Relaxed crystal structures

Cs2La4Te5 (P-3m1), relaxed in r2SCAN+rVV10:
{"group": "P-3m1", "cell": {"a": 4.643, "c": 24.819}, "sites": [["Te", "1a", 0, 0, 0], ["La", "2d", "1/3", "2/3", 0.0737], ["Te", "2d", "2/3", "1/3", 0.1473], ["La", "2c", 0, 0, 0.2207], ["Te", "2d", "1/3", "2/3", 0.2943], ["Cs", "2d", "2/3", "1/3", 0.3964]]}

Cs2Sr4Te5 (P-3m1), relaxed in r2SCAN+rVV10:
{"group": "P-3m1", "cell": {"a": 4.868, "c": 21.925}, "sites": [["Te", "1a", 0, 0, 0], ["Sr", "2d", "1/3", "2/3", 0.0852], ["Te", "2d", "2/3", "1/3", 0.1704], ["Sr", "2c", 0, 0, 0.2556], ["Te", "2d", "1/3", "2/3", 0.3403], ["Cs", "2d", "2/3", "1/3", 0.4354]]}

K4La10Te11 (P-3m1), no spin, relaxed in r2SCAN+rVV10:
{"group": "P-3m1", "cell": {"a": 4.594, "c": 53.578}, "sites": [["Te", "1a", 0, 0, 0], ["La", "2d", "1/3", "2/3", 0.0344], ["Te", "2d", "2/3", "1/3", 0.069], ["La", "2c", 0, 0, 0.1037], ["Te", "2d", "1/3", "2/3", 0.1381], ["La", "2d", "2/3", "1/3", 0.1723], ["Te", "2c", 0, 0, 0.2071], ["La", "2d", "1/3", "2/3", 0.2419], ["Te", "2d", "2/3", "1/3", 0.2764], ["La", "2c", 0, 0, 0.3108], ["Te", "2d", "1/3", "2/3", 0.3456], ["K", "2d", "2/3", "1/3", 0.3859], ["K", "2d", "1/3", "2/3", 0.4627]]}

Cs2ZnGeTe4 (I-42m), relaxed in r2SCAN+rVV10:
{"group": "I-42m", "cell": {"a": 9.017, "c": 7.157}, "sites": [["Cs", "4c", 0, 0.5, 0], ["Zn", "2a", 0, 0, 0], ["Ge", "2b", 0, 0, 0.5], ["Te", "8i", 0.1543, 0.1543, 0.2592]]}

Cs4Ca4La10Te15 (P-3m1), relaxed in r2SCAN+rVV10:
{"group": "P-3m1", "cell": {"a": 4.581, "c": 71.145}, "sites": [["Te", "1a", 0, 0, 0], ["Ca", "2d", "1/3", "2/3", 0.0253], ["Te", "2d", "2/3", "1/3", 0.0506], ["Ca", "2c", 0, 0, 0.0757], ["Te", "2d", "1/3", "2/3", 0.1008], ["La", "2d", "2/3", "1/3", 0.1284], ["Te", "2c", 0, 0, 0.1537], ["La", "2d", "1/3", "2/3", 0.1795], ["Te", "2d", "2/3", "1/3", 0.2059], ["La", "2c", 0, 0, 0.2321], ["Te", "2d", "1/3", "2/3", 0.2582], ["La", "2d", "2/3", "1/3", 0.2843], ["Te", "2c", 0, 0, 0.3106], ["La", "2d", "1/3", "2/3", 0.3368], ["Te", "2d", "2/3", "1/3", 0.3628], ["Cs", "2c", 0, 0, 0.3987], ["Cs", "2d", "1/3", "2/3", 0.4672]]}

Rb2Te3 (Immm), relaxed in LDA:
{"group": "Immm", "cell": {"a": 4.289, "b": 8.248, "c": 10.303}, "sites": [["Rb", "4i", 0, 0, 0.288], ["Te", "2b", 0, 0.5, 0.5], ["Te", "4g", 0, 0.2588, 0]]}
